Relaxed point defects in HfSn2Ba3O9 (P4/mmm)

Each is one defect in a periodic cell, named by the atoms that it adds and removes. Nearby atoms may have rearranged, and its site needn't be the most stable one. Unless it was free, the lattice is the bulk crystal's, which may come from another functional.

O in place of one Ba atom (Ba23Hf8O73Sn16, charge -1, atomic moments summing to 0.9 μB), loosely relaxed in r2SCAN:
120
Lattice="8.3076 8.3076 0 -8.3076 8.3076 0 0 0 12.4006" pbc="T T T"
Hf 4.113 4.117 0.039
Hf -4.14 4.169 0.002
Hf 0.03 4.178 0.032
Hf -4.183 8.338 0.024
O -2.071 8.315 0.003
Hf -0.003 8.319 0.006
O 2.09 8.312 0.003
Hf 4.171 8.3 0.011
O 0.011 10.393 0.005
O 4.166 10.387 0.008
Hf -0.008 12.466 0.005
O 2.08 12.474 0.01
O -0.012 14.554 0.01
O 6.278 8.323 0.068
O 0.632 1.139 1.659
Ba -2.078 2.119 2.101
O -4.15 4.154 2.082
O -0.064 4.181 2.067
O 4.214 4.216 2.075
Ba -6.184 6.235 2.093
Ba -2.083 6.248 2.092
Ba 2.083 6.191 2.102
Ba 6.196 6.203 2.083
O -4.141 8.251 2.07
O 0.011 8.316 2.076
O 4.153 8.311 2.084
Ba -2.129 10.381 2.095
Ba 2.071 10.385 2.088
O -0.003 12.468 2.078
O 0.049 16.544 2.152
Sn 0.03 4.117 4.113
Sn 4.119 4.123 4.11
Sn -4.149 4.165 4.141
O -2.075 4.16 4.141
O -4.155 6.238 4.141
O -0.005 6.228 4.123
O 4.162 6.232 4.143
Sn -4.196 8.345 4.112
O -2.082 8.307 4.128
Sn -0.005 8.306 4.133
O 2.078 8.314 4.14
Sn 4.159 8.304 4.141
O 6.25 8.307 4.107
O 0.003 10.39 4.14
O 4.157 10.388 4.131
O -2.078 12.475 4.143
Sn -0.007 12.474 4.133
O 2.075 12.472 4.13
O -0.013 14.574 4.079
O 2.073 4.232 4.214
O -4.075 10.387 4.217
Sn 0.02 0.034 4.275
O -0.098 2.064 4.291
O -6.251 8.237 4.258
Ba -2.091 2.102 6.219
Ba 2.097 2.104 6.165
O -0.013 4.187 6.203
O 4.164 4.166 6.2
Ba -6.208 6.223 6.212
Ba -2.071 6.242 6.177
Ba 2.073 6.228 6.191
Ba 6.207 6.21 6.199
O -4.137 8.302 6.201
O 0.007 8.304 6.198
O 4.168 8.322 6.201
Ba -2.078 10.384 6.191
Ba 2.069 10.384 6.194
O 0.008 12.496 6.194
O 4.148 12.454 6.2
O -0.047 16.551 6.267
Sn -0.001 -0.001 8.275
O -0.003 2.077 8.263
Sn -4.154 4.157 8.26
O -2.083 4.157 8.266
Sn 0.001 4.159 8.261
O 2.079 4.151 8.261
Sn 4.156 4.157 8.26
O -4.159 6.227 8.257
O 0.009 6.239 8.275
O 4.153 6.237 8.262
O -6.231 8.319 8.268
Sn -4.146 8.311 8.259
O -2.066 8.307 8.255
Sn 0.003 8.313 8.262
O 2.083 8.324 8.27
Sn 4.158 8.309 8.267
O 6.227 8.31 8.284
O -4.148 10.39 8.258
O 0.009 10.391 8.252
O 4.145 10.387 8.267
O 2.079 12.445 8.259
O -2.072 12.472 8.263
Sn 0.002 12.465 8.263
O 0.009 14.534 8.295
Ba -2.102 2.105 10.301
O -0.005 4.176 10.319
O 4.157 4.162 10.317
Ba -6.188 6.207 10.297
Ba 2.09 6.232 10.321
Ba -2.08 6.25 10.329
O -4.114 8.305 10.307
O 0.009 8.324 10.324
O 4.175 8.318 10.332
O 8.285 8.287 10.299
Ba -6.198 10.413 10.312
Ba -2.083 10.384 10.32
Ba 2.073 10.384 10.323
O 0.01 12.457 10.327
O 4.15 12.456 10.321
Ba -2.106 14.507 10.328
O -0.095 2.108 12.155
O -6.213 8.173 12.217
O 2.073 4.235 12.336
Hf -8.246 8.305 12.281
O -4.1 10.384 12.319
O -2.076 4.17 12.399
O -4.128 6.228 12.395
O -0.005 6.244 12.39
O 4.181 6.236 12.395
O -2.076 12.463 12.395

O in place of one Hf atom (Ba24Hf7O73Sn16, charge -2), loosely relaxed in r2SCAN:
120
Lattice="8.3076 8.3076 0 -8.3076 8.3076 0 0 0 12.4006" pbc="T T T"
Hf 4.134 4.135 -0.001
O 2.077 4.181 0
O 0.026 6.295 -0.001
Hf 4.088 8.276 -0.001
O -2.017 8.376 0.002
O 4.228 10.357 -0.001
O -0.28 14.575 0.17
O 6.252 8.077 0.255
Ba 1.89 1.892 1.908
Ba -1.917 1.966 2.005
Ba -6.354 6.393 1.997
O 0.003 4.207 2.085
O 4.166 4.168 2.072
Ba -2.084 6.22 2.082
Ba 2.068 6.192 2.092
O -4.101 8.311 2.085
O 0.027 8.332 2.063
O 4.162 8.305 2.069
Ba -2.117 10.379 2.092
Ba 2.104 10.414 2.097
O 4.139 12.449 2.06
O -0.007 12.496 2.067
Ba -2.064 14.549 2.206
O -0.01 16.596 2.262
Sn 4.135 4.135 4.124
Sn -4.148 4.16 4.109
O -2.079 4.182 4.121
Sn 0 4.161 4.134
O -4.148 6.229 4.122
O 4.127 6.227 4.137
O 0.018 6.251 4.133
Sn -4.148 8.308 4.134
O -2.058 8.305 4.132
Sn 0.008 8.316 4.124
O 2.077 8.33 4.096
Sn 4.145 8.316 4.144
O 0 10.387 4.084
O 4.146 10.39 4.139
O 2.081 12.43 4.142
O -2.081 12.451 4.14
Sn 0.007 12.455 4.143
Sn -0.001 0 4.201
O -0.015 2.112 4.196
O 2.075 4.174 4.155
O -6.197 8.31 4.201
O 6.19 8.29 4.24
O -4.121 10.384 4.151
O -0.004 14.499 4.251
O 0.015 0.026 6.191
Ba -2.091 2.108 6.193
Ba 2.091 2.09 6.19
O -4.139 4.165 6.198
O -0.025 4.224 6.191
O 4.165 4.164 6.198
Ba -6.198 6.216 6.191
Ba -2.075 6.234 6.194
Ba 2.079 6.23 6.198
Ba 6.204 6.206 6.201
O -4.077 8.29 6.188
O 4.054 8.303 6.204
O 0.047 8.354 6.2
Ba -2.08 10.387 6.196
Ba 2.092 10.398 6.201
O -0.006 12.356 6.201
O -0.005 2.12 8.176
Sn 0.003 4.166 8.249
O 2.078 4.187 8.232
O 0.006 6.251 8.248
Sn -8.298 8.314 8.179
O -6.185 8.295 8.159
Sn -4.14 8.311 8.246
O -2.057 8.318 8.247
O 6.207 8.302 8.161
O -4.129 10.386 8.238
O -0.013 14.51 8.154
Sn 4.136 4.137 8.27
Sn -4.149 4.159 8.282
O -2.078 4.159 8.29
O -4.137 6.229 8.277
O 4.151 6.23 8.276
Sn 0.009 8.318 8.271
O 2.088 8.317 8.337
Sn 4.16 8.317 8.261
O 0.015 10.394 8.325
O 4.138 10.389 8.259
O -2.079 12.454 8.276
Sn 0.009 12.464 8.256
O 2.081 12.451 8.255
O -8.249 8.344 10.106
Ba -2.072 14.538 10.233
O 0.011 4.215 10.301
O 4.16 4.163 10.321
Ba -2.079 6.228 10.308
Ba 2.065 6.194 10.304
O -4.098 8.312 10.299
O 0.006 8.323 10.326
O 4.251 8.309 10.34
Ba -2.117 10.372 10.301
Ba 2.105 10.416 10.301
O 4.132 12.445 10.332
O 0 12.539 10.334
Ba -1.921 1.983 10.385
Ba -6.326 6.387 10.382
Ba -6.39 10.221 10.457
O 7.551 7.612 12.087
O -0.06 2.234 12.383
Hf -4.142 4.169 12.399
O -2.089 4.224 12.387
Hf -0.009 4.172 12.395
O -4.053 6.222 12.391
O 4.117 6.222 12.382
O -6.074 8.232 12.389
Hf -4.138 8.3 12.393
Hf -0.004 8.308 12.393
O 2.105 8.337 12.373
O -4.155 10.387 12.397
O 0.059 10.423 12.386
O -2.087 12.391 12.385
Hf -0.033 12.404 12.399
O 2.045 12.573 12.399

O in place of one Hf atom (Ba24Hf7O73Sn16, charge -4), loosely relaxed in r2SCAN:
120
Lattice="8.3076 8.3076 0 -8.3076 8.3076 0 0 0 12.4006" pbc="T T T"
Ba -6.381 10.208 1.914
Ba 1.903 14.698 1.909
O -4.138 4.152 2.079
O 0.014 4.195 2.106
Ba -2.076 6.216 2.066
Ba 2.108 6.206 2.051
O -4.07 8.296 2.093
O 0.01 8.307 2.086
O 4.198 8.302 2.087
Ba -2.079 10.379 2.069
Ba 2.094 10.397 2.069
O -4.139 12.449 2.077
O 0.012 12.389 2.102
Ba -1.927 14.575 2.067
Ba -1.914 2.063 2.16
O 8.257 8.316 2.254
Sn -4.149 4.162 4.116
Sn 0.033 4.17 4.148
O 0.05 6.24 4.137
O 4.149 6.221 4.145
Sn -4.138 8.3 4.131
Sn 0.021 8.3 4.13
O 2.094 8.329 4.101
Sn 4.17 8.303 4.135
O 4.191 10.387 4.15
Sn -4.142 12.444 4.114
O -2.065 12.445 4.149
Sn 0.018 12.437 4.142
O -2.06 4.202 4.152
O 2.101 4.153 4.163
O -4.146 6.225 4.158
Sn -8.291 8.299 4.195
O -6.188 8.317 4.176
O -2.052 8.272 4.161
O -4.095 10.375 4.154
O -0.012 10.363 4.16
O 2.092 12.407 4.164
O 0.028 14.492 4.208
O 0.012 2.113 4.254
O 6.216 8.291 4.297
Ba -2.086 2.11 6.196
O -4.133 4.147 6.197
O 0.01 4.239 6.197
Ba -6.197 6.205 6.197
Ba -2.066 6.228 6.196
Ba 2.109 6.229 6.197
O -8.221 8.276 6.197
O -4.117 8.304 6.197
O 0.055 8.289 6.196
O 4.054 8.302 6.197
Ba -6.186 10.392 6.197
Ba -2.068 10.375 6.197
Ba 2.101 10.376 6.196
O 0.004 12.403 6.196
O -4.128 12.455 6.197
Ba -2.083 14.495 6.199
O 0.022 2.113 8.144
O 6.217 8.304 8.097
O -2.06 4.191 8.24
Sn 0.034 4.171 8.245
O 2.101 4.166 8.23
O -4.13 6.226 8.234
O 4.163 6.221 8.249
Sn -8.291 8.298 8.199
O -6.189 8.303 8.22
O -2.051 8.289 8.233
O -4.111 10.375 8.242
O 0.002 10.364 8.234
O 4.178 10.387 8.243
O -2.065 12.433 8.246
O 2.091 12.423 8.231
O 0.016 14.492 8.186
Sn -4.149 4.162 8.278
O 0.034 6.241 8.256
Sn -4.138 8.3 8.264
Sn 0.021 8.301 8.262
O 2.094 8.315 8.294
Sn 4.171 8.302 8.26
Sn -4.141 12.445 8.281
Sn 0.018 12.438 8.252
O 8.256 8.315 10.139
Ba -1.917 2.062 10.235
O -4.138 4.154 10.314
O 0.015 4.198 10.288
Ba -2.079 6.218 10.331
Ba 2.112 6.206 10.342
O -4.07 8.295 10.301
O 0.009 8.306 10.309
O 4.2 8.302 10.307
Ba -2.082 10.38 10.326
Ba 2.096 10.398 10.323
O -4.138 12.449 10.317
O 0.01 12.389 10.293
Ba -1.934 14.574 10.329
Ba -6.375 10.207 10.48
Ba 1.906 14.698 10.487
O 0.128 2.236 12.394
O -2.089 4.095 12.397
Hf -0.003 4.138 12.397
O 2.091 4.226 12.397
Hf 4.151 4.153 12.397
O -4.036 6.217 12.399
O 4.093 6.191 12.398
O -0.048 6.258 12.398
O 6.189 7.764 12.399
O 2.085 8.209 12.397
O -6.047 8.258 12.398
Hf -4.115 8.294 12.397
Hf 0.028 8.297 12.398
Hf 4.159 8.312 12.397
O -2.012 8.372 12.398
O 5.992 9.198 12.394
O 0.109 10.337 12.396
O -4.152 10.382 12.398
O 3.834 10.426 12.398
O -2.081 12.356 12.399
Hf 0.005 12.448 12.398
Hf 4.143 12.438 12.396
O 2.084 12.552 12.396
O -0.025 14.361 12.395

O in place of one Hf atom (Ba24Hf7O73Sn16, charge -1, atomic moments summing to 0.9 μB), loosely relaxed in r2SCAN:
120
Lattice="8.3076 8.3076 0 -8.3076 8.3076 0 0 0 12.4006" pbc="T T T"
O 6.419 8.057 0.005
O -0.259 14.726 0.001
Ba 1.908 1.909 1.944
Ba -1.942 1.999 2.036
Ba -6.31 6.367 2.035
O 0.009 4.216 2.093
O 4.16 4.163 2.073
Ba -2.085 6.223 2.096
Ba 2.061 6.181 2.109
O -4.094 8.319 2.092
O 0.008 8.317 2.069
O 4.235 8.307 2.053
Ba -2.13 10.371 2.109
Ba 2.107 10.417 2.121
O 4.132 12.44 2.064
O -0.001 12.545 2.053
Ba 6.235 6.236 2.183
O 8.255 8.254 2.252
Sn 4.134 4.135 4.125
Sn -4.152 4.156 4.116
O -2.082 4.159 4.115
Sn -0.001 4.154 4.139
O -4.152 6.227 4.114
O 4.139 6.228 4.12
Sn -4.154 8.308 4.139
Sn 0.004 8.313 4.129
O 2.083 8.316 4.07
Sn 4.151 8.312 4.142
O 0.006 10.391 4.07
O 4.14 10.384 4.135
O -2.081 12.448 4.12
O 2.075 12.447 4.135
Sn 0.003 12.461 4.142
O -0.008 2.098 4.172
O 2.073 4.167 4.153
O 0.004 6.244 4.158
O -6.21 8.301 4.173
O -2.065 8.312 4.158
Sn 8.299 8.3 4.202
O -4.141 10.382 4.154
O 6.196 8.296 4.258
O -0.011 14.505 4.26
O 0.043 0.045 6.198
Ba -2.098 2.105 6.197
Ba 2.085 2.085 6.198
O -4.144 4.166 6.196
O -0.026 4.175 6.197
O 4.168 4.17 6.196
Ba -6.205 6.211 6.197
Ba -2.077 6.231 6.198
Ba 2.074 6.227 6.196
Ba 6.197 6.199 6.196
O -4.133 8.283 6.197
O 4.043 8.294 6.197
O 0.053 8.362 6.196
Ba -2.082 10.384 6.196
Ba 2.082 10.392 6.197
O -0.016 12.353 6.197
O 6.197 8.297 8.142
O -0.013 14.508 8.142
O -0.009 2.097 8.227
O 2.072 4.167 8.241
O 0.004 6.244 8.236
O -6.212 8.299 8.228
O -2.065 8.313 8.236
Sn 8.298 8.301 8.193
O -4.142 10.382 8.24
Sn 4.133 4.135 8.267
Sn -4.153 4.156 8.276
O -2.082 4.158 8.28
Sn -0.002 4.154 8.255
O -4.15 6.227 8.279
O 4.139 6.228 8.272
Sn -4.154 8.308 8.255
Sn 0.004 8.313 8.266
O 2.082 8.315 8.323
Sn 4.15 8.313 8.251
O 0.006 10.392 8.324
O 4.139 10.384 8.258
O 2.075 12.45 8.258
O -2.082 12.45 8.273
Sn 0.003 12.461 8.25
O 8.259 8.261 10.145
Ba 6.228 6.232 10.215
O 0.01 4.217 10.301
O 4.16 4.163 10.32
Ba -2.086 6.224 10.301
Ba 2.061 6.181 10.286
O -4.093 8.318 10.302
O 0.007 8.317 10.326
O 4.233 8.31 10.34
Ba -2.13 10.371 10.286
Ba 2.106 10.416 10.272
O 4.131 12.441 10.33
O 0 12.544 10.34
Ba -1.946 2.008 10.358
Ba -6.303 6.366 10.359
Ba 1.912 1.913 10.451
O -0.063 2.231 12.396
Hf 4.137 4.14 12.398
Hf -4.136 4.175 12.398
O -2.089 4.231 12.398
Hf -0.006 4.157 12.398
O 2.091 4.19 12.397
O -4.076 6.22 12.398
O 0.044 6.288 12.398
O 4.163 6.251 12.395
O 7.794 7.799 12.372
O -6.079 8.245 12.397
Hf -4.155 8.304 12.398
Hf -0.031 8.28 12.398
Hf 4.037 8.291 12.396
O -2.022 8.355 12.398
O 2.102 8.356 12.396
O -4.121 10.401 12.397
O 0.046 10.413 12.397
O 4.251 10.35 12.397
Hf -0.02 12.35 12.397
O -2.059 12.463 12.397
O 2.042 12.554 12.397

O in place of one Hf atom (Ba24Hf7O73Sn16, charge -3, atomic moments summing to 0.9 μB), loosely relaxed in r2SCAN:
120
Lattice="8.3076 8.3076 0 -8.3076 8.3076 0 0 0 12.4006" pbc="T T T"
Ba -6.4 10.208 1.925
Ba 1.906 14.703 1.927
O -4.14 4.153 2.076
O 0.01 4.208 2.102
Ba -2.083 6.231 2.08
Ba 2.1 6.195 2.079
O -4.08 8.303 2.092
O 0.016 8.307 2.079
O 4.238 8.301 2.068
Ba -2.085 10.376 2.081
Ba 2.099 10.413 2.082
O 0.011 12.399 2.1
O -4.138 12.457 2.075
Ba -1.946 14.532 2.141
Ba -1.941 2.082 2.155
O 8.24 8.307 2.255
Sn -4.153 4.169 4.118
O -2.066 4.2 4.148
Sn 0.026 4.175 4.149
O 0.04 6.246 4.139
O 4.157 6.22 4.137
Sn -4.145 8.304 4.132
Sn 0.023 8.304 4.13
O 2.101 8.319 4.079
Sn 4.173 8.304 4.135
O -4.114 10.377 4.148
O 0.007 10.363 4.145
O 4.182 10.389 4.136
Sn -4.152 12.44 4.117
O -2.067 12.434 4.148
Sn 0.022 12.433 4.147
O -0.001 2.119 4.232
O 2.093 4.162 4.152
O -4.144 6.231 4.151
Sn -8.3 8.303 4.198
O -6.196 8.314 4.172
O -2.052 8.289 4.155
O 2.091 12.418 4.154
O 0.018 14.489 4.217
O 6.212 8.295 4.298
Ba -2.087 2.112 6.197
O -4.137 4.148 6.196
O 0.009 4.233 6.197
Ba -6.2 6.213 6.197
Ba -2.069 6.235 6.197
Ba 2.107 6.229 6.196
O -8.23 8.293 6.198
O -4.118 8.306 6.197
O 0.063 8.301 6.196
O 4.049 8.305 6.196
Ba -6.199 10.392 6.197
Ba -2.069 10.373 6.197
Ba 2.105 10.378 6.196
O 0.009 12.388 6.196
O -4.138 12.458 6.196
Ba -2.085 14.496 6.197
O 6.212 8.301 8.097
O 0.005 2.119 8.164
O -2.066 4.193 8.246
Sn 0.026 4.175 8.245
O 2.093 4.169 8.24
O -4.136 6.231 8.242
Sn -8.301 8.303 8.199
O -6.197 8.308 8.225
O -2.052 8.297 8.24
O -4.123 10.377 8.246
O 0.015 10.363 8.249
O -2.067 12.427 8.245
Sn 0.022 12.433 8.246
O 2.091 12.426 8.24
O 0.011 14.488 8.177
Sn -4.153 4.169 8.275
O 0.032 6.246 8.254
O 4.164 6.22 8.256
Sn -4.145 8.303 8.263
Sn 0.024 8.304 8.262
O 2.101 8.312 8.313
Sn 4.173 8.304 8.259
O 4.175 10.389 8.257
Sn -4.151 12.44 8.275
O 8.24 8.306 10.141
Ba -1.942 2.082 10.24
O -4.14 4.153 10.318
O 0.011 4.208 10.293
Ba -2.084 6.231 10.315
Ba 2.101 6.194 10.314
O -4.08 8.301 10.303
O 0.018 8.307 10.315
O 4.238 8.301 10.326
Ba -2.085 10.375 10.314
Ba 2.1 10.413 10.312
O 0.01 12.399 10.294
O -4.138 12.457 10.319
Ba -1.949 14.53 10.254
Ba -6.398 10.209 10.47
Ba 1.906 14.702 10.468
O 0.029 2.237 12.397
Hf -4.15 4.159 12.397
O -2.086 4.157 12.397
Hf -0.003 4.161 12.397
O 2.088 4.194 12.397
O -4.065 6.221 12.399
O 4.098 6.221 12.397
O -0.007 6.266 12.397
O 6.287 7.645 12.397
O -6.058 8.28 12.398
Hf -4.129 8.302 12.398
O -2.014 8.349 12.397
Hf 0.012 8.304 12.398
O 2.106 8.27 12.398
Hf 4.115 8.302 12.398
O 6.211 9.024 12.398
O 0.074 10.348 12.398
O -4.135 10.388 12.398
O 4.015 10.39 12.399
Hf -4.151 12.446 12.397
O -2.082 12.378 12.398
Hf -0.001 12.44 12.397
O 2.086 12.491 12.397
O -0.034 14.375 12.397

O in place of one Hf atom (Ba24Hf7O73Sn16, charge +1, atomic moments summing to 0.9 μB), loosely relaxed in r2SCAN:
120
Lattice="8.3076 8.3076 0 -8.3076 8.3076 0 0 0 12.4006" pbc="T T T"
O 0.064 2.237 0.038
O -2.09 4.225 0.008
O 2.088 4.264 0.008
O -4.271 6.256 0.009
O -0.027 6.27 0
Hf -4.043 8.307 0.015
O 2.039 8.311 0.001
O 6.137 8.468 0.05
O -4.273 10.353 0.009
O 4.222 10.358 0.007
O -2.092 12.371 0.002
O 2.084 12.361 0.006
O -0.033 14.393 0.032
O -6.463 8.303 0.176
O -7.809 8.342 0.429
O -8.058 8.312 1.777
Ba -2.027 2.074 2.019
Ba -2.042 14.558 2.008
Ba 2.096 2.165 2.098
O -4.151 4.151 2.073
O -0.001 4.211 2.092
Ba -2.074 6.206 2.124
Ba 2.08 6.229 2.119
O -4.191 8.305 2.065
O -0.017 8.306 2.065
O 4.106 8.293 2.071
Ba -2.074 10.409 2.122
Ba 2.087 10.377 2.11
O -0.004 12.412 2.084
O -4.149 12.463 2.072
Ba 2.088 14.45 2.094
O 0.02 2.034 4.048
O 6.304 8.308 3.989
O 0.015 14.583 4.039
O -2.07 4.14 4.134
Sn 0 4.163 4.139
O 2.078 4.16 4.127
Sn 4.164 4.165 4.135
O -4.159 6.227 4.125
O -0.007 6.239 4.143
O 4.171 6.238 4.129
O -6.259 8.305 4.12
Sn -4.159 8.306 4.132
O -2.087 8.307 4.11
Sn -0.007 8.308 4.136
O 2.072 8.307 4.144
Sn 4.163 8.306 4.115
O -4.156 10.385 4.128
O -0.007 10.377 4.136
O 4.168 10.375 4.126
Sn 4.162 12.449 4.136
O -2.069 12.477 4.128
Sn -0.001 12.452 4.132
O 2.076 12.457 4.122
Sn -8.287 8.308 4.273
O 0.007 4.133 6.18
O 4.148 4.148 6.198
Ba -6.199 6.199 6.229
Ba -2.086 6.238 6.203
Ba 2.079 6.24 6.197
Ba 6.203 6.207 6.224
O -4.145 8.306 6.189
O -0.033 8.308 6.199
O 4.202 8.307 6.168
O 8.263 8.305 6.247
Ba -6.201 10.411 6.231
Ba -2.085 10.375 6.199
Ba 2.078 10.373 6.194
Ba 6.204 10.404 6.23
O 0.006 12.478 6.176
O 4.145 12.461 6.199
O -0.001 2.098 8.236
O -0.006 6.232 8.245
O -6.219 8.306 8.199
O 2.074 8.307 8.234
O -0.009 10.381 8.245
O -0.003 14.508 8.225
O -2.081 4.164 8.252
Sn -0.007 4.155 8.253
O 2.073 4.155 8.267
Sn 4.151 4.155 8.276
O -4.161 6.228 8.276
O 4.144 6.228 8.254
Sn -4.174 8.305 8.273
O -2.099 8.305 8.303
Sn -0.01 8.306 8.257
Sn 4.157 8.305 8.259
O 6.208 8.3 8.254
Sn 8.304 8.304 8.264
O -4.153 10.382 8.271
O 4.143 10.38 8.258
O -2.081 12.46 8.262
Sn -0.004 12.454 8.25
O 2.075 12.453 8.269
Sn 4.155 12.453 8.279
O -8.279 8.288 10.233
Ba 1.972 2.035 10.342
O -4.153 4.152 10.334
O -0.006 4.197 10.318
Ba -2.086 6.198 10.27
Ba 2.08 6.213 10.265
O -0.007 8.307 10.32
O 4.111 8.293 10.326
Ba -2.088 10.411 10.269
Ba 2.083 10.394 10.271
O -0.008 12.419 10.316
O -4.155 12.455 10.33
Ba 1.963 14.578 10.344
Ba -1.955 1.971 10.397
O -4.263 8.306 10.369
Ba -1.973 14.612 10.363
Hf -4.151 4.156 12.383
Hf 0.004 4.203 12.395
Hf 4.15 4.153 12.381
O 4.228 6.236 12.396
O -2.105 8.307 12.39
Hf 0.004 8.309 12.393
Hf 4.068 8.278 12.386
O -0.028 10.349 12.398
Hf -0.008 12.409 12.392

O in place of one Sn atom (Ba24Hf8O73Sn15, charge -2), loosely relaxed in r2SCAN:
120
Lattice="8.3076 8.3076 0 -8.3076 8.3076 0 0 0 12.4006" pbc="T T T"
Hf -4.17 4.177 0.002
O -2.077 4.155 0.007
Hf 0.01 4.168 0.004
O 4.167 6.224 0.001
Hf -4.18 8.306 0.027
O 2.075 8.294 0.018
Hf -4.166 12.439 0.005
O -2.079 12.428 0.002
Hf 0.007 12.448 0.001
O -0.028 14.544 0.027
O -0.004 2.067 0.076
O -6.278 8.298 0.142
O 4.14 8.324 2.05
O 0.007 12.349 2.049
Ba -2.07 2.195 2.051
O 0.006 4.266 2.053
Ba 2.092 6.222 2.065
Ba -2.096 6.251 2.08
O 8.02 8.132 2.112
O -4.04 8.311 2.058
O 0.004 8.311 2.078
Ba -2.091 10.369 2.085
Ba 2.082 10.393 2.053
O 4.165 12.444 2.067
O -4.161 12.451 2.068
Ba -2.057 14.393 2.09
Ba 1.977 1.999 2.26
Ba 1.959 14.626 2.266
O 7.508 8.653 3.428
O 6.291 7.963 3.967
Sn -4.135 4.148 4.147
O -2.08 4.259 4.126
Sn 0.017 4.263 4.15
O 2.125 4.267 4.121
O -4.158 6.204 4.137
O 0.05 6.284 4.134
O 4.185 6.257 4.112
O -6.067 8.327 4.099
Sn -4.103 8.306 4.147
O -2.057 8.274 4.144
Sn 0.005 8.317 4.148
Sn 4.125 8.31 4.092
O -0.038 10.349 4.148
O 4.344 10.349 4.113
O -4.107 10.404 4.137
O 2.133 12.272 4.119
O -2.091 12.417 4.133
Sn 0.02 12.371 4.149
O 0.07 14.317 4.141
O 0.066 2.321 4.179
O 2.084 8.366 4.161
Sn -4.143 12.46 4.152
Ba 1.937 1.936 6.062
Ba -1.894 2.004 6.103
Ba -6.382 6.393 6.051
O 4.317 8.307 6.148
Ba -1.889 14.584 6.109
O 4.152 4.169 6.208
O 0.022 4.275 6.247
Ba -2.098 6.229 6.224
Ba 2.115 6.21 6.216
O -4.082 8.31 6.24
O -0.022 8.302 6.21
Ba -2.098 10.391 6.221
Ba 2.106 10.407 6.227
O 0.031 12.368 6.249
O 4.154 12.434 6.201
O 8.256 8.309 6.353
Sn -4.149 4.157 8.242
O 2.103 8.299 8.182
Sn 4.183 8.306 8.24
Sn -4.148 12.459 8.247
Sn 0.002 0.003 8.305
O 0.01 2.109 8.331
O -2.073 4.154 8.258
Sn 0.01 4.166 8.279
O 2.089 4.187 8.319
O -4.125 6.228 8.295
O 0.006 6.247 8.32
O 4.16 6.235 8.268
O -6.21 8.302 8.305
Sn -4.157 8.308 8.278
O -2.067 8.313 8.331
Sn 0.012 8.308 8.267
O -4.14 10.387 8.307
O 0.023 10.367 8.298
O 4.152 10.378 8.268
O -2.072 12.441 8.27
O 2.09 12.442 8.321
Sn 0.011 12.45 8.282
O 6.219 8.315 8.424
O 0.002 14.511 8.351
Ba -2.1 2.115 10.292
Ba 2.094 2.098 10.295
O -4.13 4.149 10.321
O -0.015 4.157 10.34
Ba -6.212 6.213 10.298
Ba -2.082 6.235 10.319
Ba 2.091 6.239 10.308
O -4.198 8.302 10.347
O 0.057 8.311 10.326
O 4.073 8.304 10.316
Ba -2.078 10.381 10.318
Ba 2.088 10.377 10.307
O -0.014 12.441 10.338
O -4.135 12.472 10.324
Ba -2.101 14.503 10.298
O -8.248 8.323 10.353
O 6.213 8.331 12.299
Hf 8.267 8.31 12.34
O 2.076 4.178 12.371
O -4.144 6.234 12.382
O -0.008 6.24 12.379
O -2.078 8.317 12.361
Hf 0 8.309 12.393
Hf 4.153 8.304 12.383
O -4.173 10.378 12.377
O 0.019 10.374 12.381
O 4.145 10.389 12.391
O 2.077 12.457 12.37
